Relaxed structures from a DFT study of these cases:
- the reaction Zr(acac)2* + F* + Hacac(g) → Zr(acac)3* + HF(g) at a top Zr atom (originally bonded to already come out onto the surface, 6.4 Å from its site, and has 6 F) on fluorinated monoclinic ZrO2(-111), with 18.0 F per nm²
- the reaction Zr(acac)3* + F* → Zr vacancy + ZrF(acac)3(g) at a top Zr atom (originally bonded to already come out onto the surface, 6.4 Å from its site, and has 6 F) on fluorinated monoclinic ZrO2(-111), with 18.0 F per nm²
- the reaction Zr* + 4 F* → Zr vacancy + ZrF4(g) at a top Zr atom (originally bonded to already come out onto the surface, 6.4 Å from its site, and has 6 F) on fluorinated monoclinic ZrO2(-111), with 18.0 F per nm²
- the reaction Zr* + 4 F* + 3 Hacac(g) → Zr vacancy + ZrF(acac)3(g) + 3 HF(g) at a top Zr atom (originally bonded to already come out onto the surface, 6.4 Å from its site, and has 6 F) on fluorinated monoclinic ZrO2(-111), with 18.0 F per nm²
- the reaction Zr(acac)2* + F* + Sn(acac)2(g) → Zr(acac)3* + SnF(acac)(g) at a top Zr atom (originally bonded to already come out onto the surface, 6.4 Å from its site, and has 6 F) on fluorinated monoclinic ZrO2(-111), with 18.0 F per nm²
- the reaction Zr* + 4 F* + 3 Sn(acac)2(g) → Zr vacancy + ZrF(acac)3(g) + 3 SnF(acac)(g) at a top Zr atom (originally bonded to already come out onto the surface, 6.4 Å from its site, and has 6 F) on fluorinated monoclinic ZrO2(-111), with 18.0 F per nm²
- a top Zr atom (originally bonded to already come out onto the surface, 6.4 Å from its site, and has 6 F) carrying 2 acac (the surface has 2 F fewer) on fluorinated monoclinic ZrO2(-111), with 18.0 F per nm²
- a top Zr atom (originally bonded to already come out onto the surface, 6.4 Å from its site, and has 6 F) carrying 3 acac (the surface has 3 F fewer) on fluorinated monoclinic ZrO2(-111), with 18.0 F per nm²

They can include metastable forms and reference structures, such as a clean host or a free molecule. Learned potentials proposed many of the starting structures, and made any amorphous part.

A slab (C15F45H21O54Zr36), relaxed in r2SCAN+rVV10 with the first 48 atoms held:
171
Lattice="11.9703 0 0 -4.9808 11.1149 0 0 0 30" pbc="T T F"
F 9.416 1.998 6.005
F 3.769 5.708 6.004
F -1.879 9.416 6
F 6.556 1.361 6.582
F 0.907 5.067 6.582
F 7.224 8.771 6.582
F 2.499 2.951 6.812
F 8.819 6.657 6.812
F 3.168 10.36 6.813
F -0.054 2.424 6.918
F 6.268 6.127 6.92
F 0.618 9.832 6.919
F 1.662 0.015 7.116
F 7.983 3.722 7.116
F 2.332 7.427 7.116
F 10.669 0.321 7.457
F 5.018 4.027 7.457
F -0.633 7.733 7.457
Zr 9.733 2.516 7.792
Zr 4.082 6.221 7.793
Zr -1.568 9.925 7.79
O 4.276 0.652 7.855
O -1.375 4.358 7.854
O 4.945 8.062 7.856
Zr 6.382 0.217 8.083
Zr 0.73 3.923 8.081
Zr 7.05 7.628 8.082
Zr 3.832 2.529 8.253
Zr -1.818 6.235 8.253
Zr 4.502 9.94 8.254
F 8.421 0.907 8.529
F 2.77 4.612 8.528
F -2.88 8.319 8.529
Zr 0.496 0.382 8.725
Zr 6.815 4.087 8.724
Zr 1.165 7.793 8.724
F 1.828 2.098 8.913
F 8.149 5.802 8.914
F 2.499 9.507 8.915
O 5.924 2.207 8.965
O 0.273 5.912 8.964
O 6.593 9.617 8.966
O -0.662 2.122 9.224
O 5.658 5.827 9.225
O 0.008 9.533 9.225
O 8.57 3.279 9.473
O 2.92 6.984 9.473
O -2.73 10.69 9.473
O 3.84 2.966 10.2
O -1.801 6.626 10.196
O 4.514 10.378 10.204
O 6.627 0.234 10.527
O 0.985 3.908 10.512
O 7.335 7.677 10.518
O 0.246 0.281 10.808
O 6.532 4.002 10.843
O 0.894 7.715 10.836
Zr 5.53 2.04 11.143
Zr -0.071 5.691 11.128
Zr 6.185 9.451 11.161
Zr 6.045 6.079 11.344
O 4.917 7.872 11.277
Zr 0.4 9.766 11.339
O 4.227 0.469 11.365
Zr -0.318 2.279 11.358
O 9.669 1.741 11.516
Zr 8.597 3.574 11.545
O -1.346 4.108 11.495
Zr 2.959 7.241 11.536
Zr -2.696 10.983 11.519
O 4.094 5.435 11.593
O -1.588 9.174 11.599
Zr -2.874 7.553 11.707
Zr 8.428 0.156 11.771
Zr 2.76 3.876 11.768
O 8.104 5.648 12.013
O 1.777 1.95 12.093
O 2.48 9.318 12.064
O 7.285 1.969 12.346
O 1.683 5.671 12.311
O -3.985 9.42 12.391
O -1.156 6.631 12.627
O 4.412 2.91 12.712
O 5.19 10.367 12.71
O -0.358 1.482 13.388
O 6.12 6.467 13.4
O 0.525 10.147 13.389
O 8.682 3.785 13.603
O 3.343 7.471 13.616
O -2.426 11.111 13.839
O 8.1 0.085 13.936
O -3.202 7.366 13.863
F 0.847 7.616 13.942
O 2.333 3.727 13.978
F 6.262 3.939 14.051
Zr 7.803 5.5 14.222
Zr 2.288 9.248 14.189
Zr 1.378 1.822 14.258
F 0.043 5.103 14.312
F 5.563 1.471 14.518
Zr 7.769 2.151 14.532
Zr -3.457 9.312 14.529
Zr -1.137 6.937 14.591
F 6.44 8.823 14.608
Zr 10.306 0.13 14.65
Zr 4.336 3.454 14.678
Zr 1.941 5.809 14.828
O -1.426 8.937 14.827
O 9.592 1.837 15.047
O 4.04 5.404 14.979
Zr 4.961 7.259 15.014
Zr -0.607 10.851 14.972
F 4.173 9.343 15.159
F -4.506 11.061 15.231
F 3.304 1.772 15.449
F -2.443 5.686 15.52
F 6.702 6.214 15.798
F 2.545 7.583 15.831
F 1.163 9.977 15.795
F 0.6 2.49 15.874
F 7.77 3.862 15.92
F 0.18 6.717 16.108
F -3.598 8.653 16.34
F 7.154 1.53 16.404
F 5.318 3.305 16.446
F 1.983 4.837 16.468
O 5.345 10.951 16.739
F -1.263 10.716 16.781
F 4.949 7.523 16.923
C 10.951 0.046 17.838
O 9.031 2.367 17.888
Zr 7.07 3.157 17.903
H -4.175 10.072 17.98
H -2.913 7.516 18.067
H 6.352 9.076 18.064
H -1.267 4.421 18.15
O 8.025 5.024 18.21
C 10.19 2.398 18.41
C 6.78 10.025 18.383
C 10.995 1.259 18.526
O 5.774 1.644 18.613
O 5.515 4.365 18.709
H 3.516 6.144 18.703
C 7.787 6.059 18.919
C -1.281 3.693 18.967
C -3.064 7.041 19.039
H 3.285 0.942 19.105
H -0.171 1.335 19.249
H -0.659 10.666 19.23
C 5.438 5.506 19.274
H -2.14 6.522 19.297
H -0.279 3.6 19.377
C 6.549 6.318 19.506
H 6.845 10.078 19.47
C 4.061 5.958 19.633
C 4.059 0.486 19.726
C 5.248 1.388 19.746
H 9.993 4.067 19.719
H -3.278 7.816 19.773
O 7.57 3.046 19.995
H 6.405 7.26 20.015
H 3.537 5.161 20.163
H 4.066 6.871 20.224
H 3.674 0.292 20.725
C 5.752 1.887 20.951
C 6.926 2.64 21.015
H 5.27 1.596 21.873
C 7.532 2.998 22.338
H 8.542 2.585 22.385
H 7.628 4.084 22.402
H 6.949 2.63 23.179

A slab (C15F45H21O54Zr36), relaxed in r2SCAN+rVV10 with the first 48 atoms held:
171
Lattice="11.9703 0 0 -4.9808 11.1149 0 0 0 30" pbc="T T F"
F 9.416 1.998 6.005
F 3.769 5.708 6.004
F -1.879 9.416 6
F 6.556 1.361 6.582
F 0.907 5.067 6.582
F 7.224 8.771 6.582
F 2.499 2.951 6.812
F 8.819 6.657 6.812
F 3.168 10.36 6.813
F -0.054 2.424 6.918
F 6.268 6.127 6.92
F 0.618 9.832 6.919
F 1.662 0.015 7.116
F 7.983 3.722 7.116
F 2.332 7.427 7.116
F 10.669 0.321 7.457
F 5.018 4.027 7.457
F -0.633 7.733 7.457
Zr 9.733 2.516 7.792
Zr 4.082 6.221 7.793
Zr -1.568 9.925 7.79
O 4.276 0.652 7.855
O -1.375 4.358 7.854
O 4.945 8.062 7.856
Zr 6.382 0.217 8.083
Zr 0.73 3.923 8.081
Zr 7.05 7.628 8.082
Zr 3.832 2.529 8.253
Zr -1.818 6.235 8.253
Zr 4.502 9.94 8.254
F 8.421 0.907 8.529
F 2.77 4.612 8.528
F -2.88 8.319 8.529
Zr 0.496 0.382 8.725
Zr 6.815 4.087 8.724
Zr 1.165 7.793 8.724
F 1.828 2.098 8.913
F 8.149 5.802 8.914
F 2.499 9.507 8.915
O 5.924 2.207 8.965
O 0.273 5.912 8.964
O 6.593 9.617 8.966
O -0.662 2.122 9.224
O 5.658 5.827 9.225
O 0.008 9.533 9.225
O 8.57 3.279 9.473
O 2.92 6.984 9.473
O -2.73 10.69 9.473
O 3.84 2.965 10.201
O -1.802 6.626 10.196
O 4.514 10.377 10.203
O 6.626 0.233 10.528
O 0.985 3.908 10.511
O 7.335 7.676 10.518
O 0.246 0.282 10.807
O 6.533 4.003 10.843
O 0.894 7.714 10.836
Zr 5.529 2.041 11.145
Zr -0.071 5.691 11.128
Zr 6.186 9.45 11.16
Zr 6.045 6.079 11.344
O 4.917 7.872 11.28
Zr 0.4 9.765 11.34
O 4.227 0.469 11.367
Zr -0.318 2.279 11.357
O 9.67 1.741 11.515
Zr 8.598 3.576 11.543
O -1.346 4.108 11.494
Zr 2.959 7.24 11.536
Zr -2.696 10.982 11.52
O 4.094 5.435 11.592
O -1.588 9.174 11.599
Zr -2.874 7.553 11.708
Zr 8.429 0.156 11.77
Zr 2.761 3.876 11.769
O 8.103 5.65 12.014
O 1.779 1.951 12.093
O 2.481 9.315 12.065
O 7.287 1.972 12.343
O 1.682 5.669 12.312
O -3.985 9.419 12.391
O -1.157 6.63 12.628
O 4.413 2.912 12.714
O 5.19 10.366 12.707
O -0.355 1.477 13.382
O 6.118 6.464 13.402
O 0.524 10.143 13.391
O 8.684 3.79 13.602
O 3.337 7.46 13.62
O -2.429 11.108 13.839
O 8.101 0.083 13.932
O -3.203 7.367 13.866
F 0.844 7.614 13.943
O 2.337 3.729 13.981
F 6.261 3.938 14.057
Zr 7.801 5.501 14.224
Zr 2.285 9.246 14.188
Zr 1.378 1.823 14.256
F 0.044 5.105 14.318
F 5.562 1.468 14.511
Zr 7.775 2.152 14.524
Zr -3.459 9.313 14.533
Zr 10.306 0.127 14.646
Zr -1.138 6.938 14.593
F 6.44 8.823 14.608
Zr 4.339 3.45 14.685
Zr 1.943 5.81 14.827
O -1.428 8.938 14.832
O 9.601 1.838 15.034
O 4.044 5.399 14.992
Zr 4.961 7.258 15.017
Zr -0.609 10.852 14.972
F 4.173 9.337 15.149
F -4.507 11.066 15.235
F 3.3 1.767 15.444
F -2.444 5.686 15.524
F 6.704 6.219 15.802
F 2.539 7.588 15.833
F 1.164 9.978 15.8
F 0.594 2.506 15.863
F 7.763 3.862 15.921
F 0.173 6.724 16.113
F -3.602 8.664 16.346
F 7.173 1.52 16.378
F 5.313 3.262 16.46
F 1.979 4.848 16.474
O 5.331 10.927 16.731
F -1.249 10.725 16.786
F 4.94 7.521 16.924
C 10.955 0.049 17.817
O 9.056 2.373 17.835
Zr 7.085 3.141 17.91
H -1.259 4.443 17.899
H -4.191 10.051 18.005
H -2.926 7.504 18.085
H 6.319 9.079 18.093
O 8.015 5.021 18.22
C 10.24 2.429 18.296
C 11.038 1.29 18.448
C 6.759 10.028 18.397
O 6.004 1.477 18.63
H 0.715 9.945 18.64
C -1.199 3.752 18.744
O 5.524 4.304 18.727
H 3.461 5.974 18.67
C 7.751 6.055 18.922
H -0.1 1.392 19.136
H -0.165 3.684 19.073
C -3.112 7.048 19.061
C 5.412 5.458 19.263
H -0.691 10.755 19.271
H -2.195 6.538 19.362
H -1.835 4.159 19.533
C 6.499 6.302 19.483
H 6.812 10.106 19.483
C 0.348 10.516 19.498
C 6.12 0.661 19.603
C 4.021 5.877 19.604
H -3.354 7.834 19.773
O 7.672 3.038 19.983
H 6.33 7.249 19.974
H 3.995 6.828 20.132
H 3.533 5.099 20.193
H 0.417 9.91 20.399
C 6.936 0.915 20.708
C 7.641 2.111 20.856
H 6.98 0.183 21.501
H 9.478 2.486 21.846
C 8.422 2.383 22.106
H 8.101 3.337 22.527
H 8.308 1.596 22.848

A slab (C15F45H21O54Zr36), relaxed in r2SCAN+rVV10 with the first 48 atoms held:
171
Lattice="11.9703 0 0 -4.9808 11.1149 0 0 0 30" pbc="T T F"
F 9.416 1.998 6.005
F 3.769 5.708 6.004
F -1.879 9.416 6
F 6.556 1.361 6.582
F 0.907 5.067 6.582
F 7.224 8.771 6.582
F 2.499 2.951 6.812
F 8.819 6.657 6.812
F 3.168 10.36 6.813
F -0.054 2.424 6.918
F 6.268 6.127 6.92
F 0.618 9.832 6.919
F 1.662 0.015 7.116
F 7.983 3.722 7.116
F 2.332 7.427 7.116
F 10.669 0.321 7.457
F 5.018 4.027 7.457
F -0.633 7.733 7.457
Zr 9.733 2.516 7.792
Zr 4.082 6.221 7.793
Zr -1.568 9.925 7.79
O 4.276 0.652 7.855
O -1.375 4.358 7.854
O 4.945 8.062 7.856
Zr 6.382 0.217 8.083
Zr 0.73 3.923 8.081
Zr 7.05 7.628 8.082
Zr 3.832 2.529 8.253
Zr -1.818 6.235 8.253
Zr 4.502 9.94 8.254
F 8.421 0.907 8.529
F 2.77 4.612 8.528
F -2.88 8.319 8.529
Zr 0.496 0.382 8.725
Zr 6.815 4.087 8.724
Zr 1.165 7.793 8.724
F 1.828 2.098 8.913
F 8.149 5.802 8.914
F 2.499 9.507 8.915
O 5.924 2.207 8.965
O 0.273 5.912 8.964
O 6.593 9.617 8.966
O -0.662 2.122 9.224
O 5.658 5.827 9.225
O 0.008 9.533 9.225
O 8.57 3.279 9.473
O 2.92 6.984 9.473
O -2.73 10.69 9.473
O 3.844 2.986 10.191
O -1.803 6.629 10.2
O 4.519 10.376 10.209
O 6.637 0.236 10.526
O 0.986 3.923 10.519
O 7.346 7.662 10.531
O 0.242 0.282 10.812
O 6.535 4.004 10.841
O 0.9 7.725 10.833
Zr -0.083 5.706 11.14
Zr 5.524 2.038 11.155
Zr 6.197 9.444 11.16
O 4.216 0.457 11.291
Zr -0.334 2.293 11.342
O 4.918 7.873 11.251
Zr 0.403 9.775 11.334
Zr 6.056 6.076 11.353
O 9.665 1.733 11.495
O -1.354 4.109 11.486
Zr 2.968 7.267 11.52
Zr -2.695 10.978 11.513
Zr 8.585 3.558 11.551
O 4.107 5.444 11.629
O -1.581 9.172 11.614
Zr -2.857 7.544 11.738
Zr 8.425 0.163 11.769
Zr 2.777 3.875 11.756
O 1.721 1.969 12.088
O 8.116 5.615 12.054
O 2.487 9.332 12.066
O 1.694 5.701 12.323
O 7.278 1.97 12.359
O -3.983 9.413 12.388
O -1.155 6.622 12.64
O 4.366 2.808 12.692
O 5.219 10.358 12.736
O -0.447 1.54 13.446
O 6.179 6.586 13.38
O 0.583 10.282 13.364
O 8.764 3.7 13.628
O 3.357 7.525 13.609
O 2.55 0.026 13.77
F 6.208 4.049 13.82
O 8.188 0.146 13.934
O 2.362 3.772 13.948
O -3.188 7.395 13.9
F 0.823 7.686 13.906
Zr 1.387 1.867 14.207
Zr 7.813 5.477 14.233
Zr 2.291 9.31 14.202
F 0.08 5.234 14.426
Zr -3.414 9.358 14.517
F 5.658 1.588 14.624
Zr 7.781 2.197 14.587
Zr -1.144 6.996 14.649
Zr 10.373 0.121 14.657
Zr 4.365 3.513 14.685
Zr 2.033 5.897 14.668
F 6.452 8.977 14.714
O -1.39 9.035 14.762
O 4.087 5.477 14.861
Zr -0.6 10.93 14.939
Zr 5.008 7.318 14.962
F 0.538 0.032 15.205
F 4.183 9.383 15.21
F 3.284 1.759 15.342
O 9.512 1.68 15.488
F -2.434 5.63 15.471
F 7.552 3.953 15.745
F 0.657 2.649 15.785
F 6.801 6.418 15.769
F 2.398 7.708 15.751
F 1.173 10.08 15.763
F -0.068 7.001 16.267
F 1.98 5.075 16.387
F -3.438 8.78 16.356
F 7.289 1.493 16.491
F 4.945 3.338 16.505
F -1.109 10.844 16.791
F 4.743 7.292 16.865
O 5.579 10.931 16.88
H 6.548 8.463 17.408
H 8.626 5.923 17.597
C 6.53 10.588 17.744
Zr 9.002 1.367 17.804
O -0.981 2.271 17.946
H 1.198 8.841 17.935
O 3.191 10.477 17.887
O 8.75 3.412 18.141
H 2.585 7.79 18.101
C 0.158 1.803 18.198
H 2.209 2.426 18.212
H 1.012 3.751 18.187
C 6.556 9.184 18.215
C 0.406 0.406 18.251
C 7.815 4.198 18.541
C 8.133 5.655 18.528
C 1.237 2.762 18.577
C 2.006 8.564 18.612
H 7.241 6.263 18.666
H 1.278 0.06 18.791
H 4.579 1.319 18.818
H 5.638 9.018 18.788
H 7.421 9.003 18.85
C 2.891 9.734 18.87
C 6.592 3.736 19.003
O 7.242 1.477 19.052
C 6.355 2.376 19.208
H 5.807 4.448 19.213
H 8.841 5.862 19.336
H 1.605 8.153 19.536
C 5.011 1.889 19.647
O 9.716 0.702 19.658
H 1.287 2.809 19.67
H 4.34 2.704 19.907
C 3.403 9.938 20.17
H 5.123 1.202 20.487
C 4.314 10.928 20.489
H 3.118 9.237 20.941
H 6.001 10.975 21.77
C 4.913 11.02 21.856
H 9.65 0.878 22.288
H 4.565 10.229 22.516

A slab (C15F45H21O54Zr36), relaxed in r2SCAN+rVV10 with the first 48 atoms held:
171
Lattice="11.9703 0 0 -4.9808 11.1149 0 0 0 30" pbc="T T F"
F 9.416 1.998 6.005
F 3.769 5.708 6.004
F -1.879 9.416 6
F 6.556 1.361 6.582
F 0.907 5.067 6.582
F 7.224 8.771 6.582
F 2.499 2.951 6.812
F 8.819 6.657 6.812
F 3.168 10.36 6.813
F -0.054 2.424 6.918
F 6.268 6.127 6.92
F 0.618 9.832 6.919
F 1.662 0.015 7.116
F 7.983 3.722 7.116
F 2.332 7.427 7.116
F 10.669 0.321 7.457
F 5.018 4.027 7.457
F -0.633 7.733 7.457
Zr 9.733 2.516 7.792
Zr 4.082 6.221 7.793
Zr -1.568 9.925 7.79
O 4.276 0.652 7.855
O -1.375 4.358 7.854
O 4.945 8.062 7.856
Zr 6.382 0.217 8.083
Zr 0.73 3.923 8.081
Zr 7.05 7.628 8.082
Zr 3.832 2.529 8.253
Zr -1.818 6.235 8.253
Zr 4.502 9.94 8.254
F 8.421 0.907 8.529
F 2.77 4.612 8.528
F -2.88 8.319 8.529
Zr 0.496 0.382 8.725
Zr 6.815 4.087 8.724
Zr 1.165 7.793 8.724
F 1.828 2.098 8.913
F 8.149 5.802 8.914
F 2.499 9.507 8.915
O 5.924 2.207 8.965
O 0.273 5.912 8.964
O 6.593 9.617 8.966
O -0.662 2.122 9.224
O 5.658 5.827 9.225
O 0.008 9.533 9.225
O 8.57 3.279 9.473
O 2.92 6.984 9.473
O -2.73 10.69 9.473
O 3.841 2.982 10.194
O -1.801 6.628 10.198
O 4.519 10.381 10.207
O 6.633 0.241 10.523
O 0.987 3.916 10.518
O 7.345 7.663 10.525
O 0.241 0.282 10.812
O 6.535 4.005 10.842
O 0.897 7.723 10.832
Zr -0.068 5.697 11.128
Zr 5.52 2.041 11.156
O 4.922 7.871 11.248
Zr 6.191 9.446 11.162
O 4.215 0.457 11.304
Zr -0.333 2.291 11.345
Zr 0.403 9.775 11.332
Zr 6.052 6.075 11.354
O 9.666 1.737 11.495
Zr 8.586 3.563 11.55
O -1.352 4.112 11.482
Zr 2.966 7.262 11.527
Zr -2.696 10.975 11.513
O 4.108 5.44 11.62
O -1.583 9.169 11.616
Zr -2.872 7.548 11.721
Zr 8.422 0.17 11.764
Zr 2.776 3.877 11.767
O 2.485 9.341 12.049
O 1.726 1.955 12.093
O 8.118 5.619 12.052
O 1.699 5.696 12.311
O 7.276 1.975 12.358
O -3.987 9.411 12.387
O -1.154 6.633 12.624
O 4.372 2.824 12.7
O 5.213 10.361 12.736
O -0.448 1.538 13.446
O 6.17 6.553 13.39
O 0.581 10.266 13.367
O 8.763 3.703 13.626
O 3.38 7.55 13.588
O -2.418 11.111 13.787
O 8.184 0.149 13.929
F 6.216 4.021 13.876
O -3.179 7.386 13.889
F 0.849 7.683 13.873
O 2.341 3.755 13.95
Zr 1.387 1.851 14.211
Zr 7.815 5.476 14.24
Zr 2.315 9.306 14.183
F 0.061 5.146 14.292
Zr -3.41 9.336 14.525
F 5.648 1.565 14.624
Zr 7.767 2.203 14.587
Zr -1.117 6.971 14.584
Zr 10.369 0.125 14.657
Zr 4.342 3.513 14.696
F 6.459 8.944 14.704
Zr 1.96 5.864 14.756
O -1.372 8.989 14.808
O 4.047 5.475 14.854
Zr -0.588 10.909 14.946
Zr 4.985 7.301 14.969
F 0.529 0.011 15.195
F 4.195 9.394 15.218
F 3.281 1.749 15.354
O 9.501 1.681 15.486
F -2.4 5.655 15.476
F 2.483 7.681 15.748
F 0.643 2.615 15.792
F 7.607 3.959 15.764
F 6.804 6.41 15.772
F 1.184 10.032 15.758
F 0.201 6.766 16.081
F 2.046 4.916 16.408
F -3.448 8.808 16.375
F 7.28 1.492 16.489
F 4.978 3.343 16.497
F -1.068 10.838 16.807
F 4.763 7.273 16.881
O 5.576 10.945 16.884
H 6.53 8.475 17.408
H 8.699 5.896 17.65
Zr 8.994 1.37 17.803
C 6.522 10.598 17.751
H 1.211 8.836 17.927
O 3.192 10.476 17.888
O -0.99 2.279 17.958
H 2.601 7.787 18.108
C 0.147 1.81 18.215
H 2.188 2.459 18.192
O 8.738 3.41 18.161
C 6.543 9.193 18.218
C 0.396 0.413 18.266
H 0.98 3.767 18.267
C 7.793 4.191 18.546
C 8.093 5.652 18.519
H 7.182 6.247 18.52
C 1.226 2.764 18.604
C 2.012 8.559 18.611
H 1.265 0.065 18.81
H 4.561 1.311 18.806
H 5.623 9.03 18.79
H 7.406 9.005 18.853
C 2.891 9.735 18.872
O 7.225 1.465 19.045
C 6.57 3.724 19.005
C 6.337 2.363 19.207
H 5.781 4.433 19.208
H 8.681 5.9 19.409
H 1.605 8.15 19.533
C 4.993 1.873 19.64
O 9.705 0.709 19.662
H 1.313 2.758 19.697
H 4.322 2.687 19.907
C 3.394 9.943 20.174
H 5.102 1.178 20.474
C 4.302 10.937 20.494
H 3.107 9.244 20.946
H 5.985 10.952 21.78
C 4.898 11.031 21.862
H 9.664 0.902 22.279
H 4.525 10.26 22.531

A slab (C15F45H21O54Zr36), relaxed in r2SCAN+rVV10 with the first 48 atoms held:
171
Lattice="11.9703 0 0 -4.9808 11.1149 0 0 0 30" pbc="T T F"
F 9.416 1.998 6.005
F 3.769 5.708 6.004
F -1.879 9.416 6
F 6.556 1.361 6.582
F 0.907 5.067 6.582
F 7.224 8.771 6.582
F 2.499 2.951 6.812
F 8.819 6.657 6.812
F 3.168 10.36 6.813
F -0.054 2.424 6.918
F 6.268 6.127 6.92
F 0.618 9.832 6.919
F 1.662 0.015 7.116
F 7.983 3.722 7.116
F 2.332 7.427 7.116
F 10.669 0.321 7.457
F 5.018 4.027 7.457
F -0.633 7.733 7.457
Zr 9.733 2.516 7.792
Zr 4.082 6.221 7.793
Zr -1.568 9.925 7.79
O 4.276 0.652 7.855
O -1.375 4.358 7.854
O 4.945 8.062 7.856
Zr 6.382 0.217 8.083
Zr 0.73 3.923 8.081
Zr 7.05 7.628 8.082
Zr 3.832 2.529 8.253
Zr -1.818 6.235 8.253
Zr 4.502 9.94 8.254
F 8.421 0.907 8.529
F 2.77 4.612 8.528
F -2.88 8.319 8.529
Zr 0.496 0.382 8.725
Zr 6.815 4.087 8.724
Zr 1.165 7.793 8.724
F 1.828 2.098 8.913
F 8.149 5.802 8.914
F 2.499 9.507 8.915
O 5.924 2.207 8.965
O 0.273 5.912 8.964
O 6.593 9.617 8.966
O -0.662 2.122 9.224
O 5.658 5.827 9.225
O 0.008 9.533 9.225
O 8.57 3.279 9.473
O 2.92 6.984 9.473
O -2.73 10.69 9.473
O 3.845 2.968 10.191
O -1.814 6.653 10.207
O 4.533 10.394 10.199
O 6.675 0.237 10.534
O 0.991 3.941 10.516
O 7.341 7.635 10.57
O 0.22 0.298 10.828
O 6.555 4.006 10.822
O 0.899 7.712 10.841
Zr 5.548 2.019 11.111
Zr -0.111 5.751 11.164
Zr 6.226 9.429 11.161
O 4.251 0.464 11.26
Zr -0.262 2.354 11.295
O 4.91 7.863 11.258
Zr 0.389 9.779 11.343
O -1.398 4.153 11.353
Zr 6.039 6.073 11.368
Zr 8.619 3.559 11.482
Zr 2.965 7.24 11.53
Zr -2.692 10.991 11.543
O 9.751 1.749 11.636
O 4.081 5.432 11.606
O -1.569 9.164 11.583
Zr 8.467 0.143 11.769
Zr 2.757 3.856 11.774
Zr -2.842 7.581 11.803
O 1.734 1.919 12.072
O 8.104 5.568 12.115
O 2.466 9.308 12.063
O 7.345 1.992 12.331
O 1.661 5.671 12.362
O -3.958 9.41 12.372
O 4.468 2.9 12.641
O -1.15 6.64 12.699
O 5.152 10.275 12.698
F -0.215 2.685 13.399
O 6.08 6.513 13.425
O 0.486 10.146 13.402
O 2.748 0.1 13.645
O 3.297 7.434 13.649
F 8.891 3.699 13.669
O 8.103 0.051 13.927
O 2.456 3.723 13.917
O -3.242 7.448 13.928
O 6.468 3.883 14.16
Zr 7.713 5.518 14.217
F 0.81 7.583 14.219
Zr 2.194 9.234 14.159
O 0.194 0.137 14.254
Zr 1.459 1.747 14.328
Zr 7.544 2.066 14.518
O 5.635 1.47 14.646
Zr 4.57 3.354 14.584
F 0.026 5.27 14.616
Zr -3.539 9.499 14.623
Zr 2.053 5.695 14.681
F 6.291 8.858 14.661
Zr 5.258 10.91 14.718
Zr -1.245 7.03 14.763
O -1.484 9.041 14.91
F 9.674 1.726 14.966
O 4.156 5.303 15.073
Zr 4.89 7.186 15.132
Zr -0.638 10.937 15.062
F 3.987 9.276 15.33
F 3.315 1.892 15.436
F 9.425 5.557 15.437
F 6.714 6.202 15.848
F 1.143 9.865 15.798
F 2.646 7.289 15.934
F -2.822 10.995 15.95
F 0.672 2.323 15.967
F 7.903 3.49 16.126
F -3.782 8.615 16.343
F 7.508 1.133 16.407
F 1.87 4.812 16.378
F -0.489 7.023 16.556
F 5.697 10.74 16.582
F 4.998 7.54 17.023
O 4.509 0.203 17.132
O 5.345 2.94 17.09
H -0.361 3.914 17.081
H 4.329 5.203 17.707
C 4.31 3.073 17.884
C 3.696 0.644 18.017
Zr 7.431 2.546 17.997
C -0.546 4.204 18.12
H 7.239 7.439 18.07
H -2.6 10.095 18.098
H 2.964 9.099 18.195
C 3.525 2.005 18.309
C 9.963 4.263 18.338
H -0.061 5.161 18.291
O 9.35 3.117 18.365
C 4.028 4.435 18.416
C 9.295 5.465 18.507
H -2.097 6.378 18.485
O 8.244 0.737 18.728
H -0.108 3.41 18.728
O 7.149 4.519 18.683
H 2.979 4.556 18.674
C 7.916 5.547 18.718
C -2.043 10.73 18.79
H 4.478 9.669 18.855
H 2.726 2.25 18.995
C 7.283 6.864 19
C 3.423 9.537 19.09
H 4.648 4.568 19.31
H -1.318 10.09 19.301
C 2.772 10.851 19.337
H 6.267 6.735 19.364
H 2.257 0.056 19.516
O 6.278 2.147 19.708
H 7.883 7.438 19.707
H 3.277 8.837 19.912
C 1.666 10.984 20.199
C 6.018 1.087 20.399
H 1.347 10.127 20.773
H 4.077 1.67 21.024
C 4.988 1.263 21.466
H 4.767 0.334 21.985
H 5.35 2.003 22.184
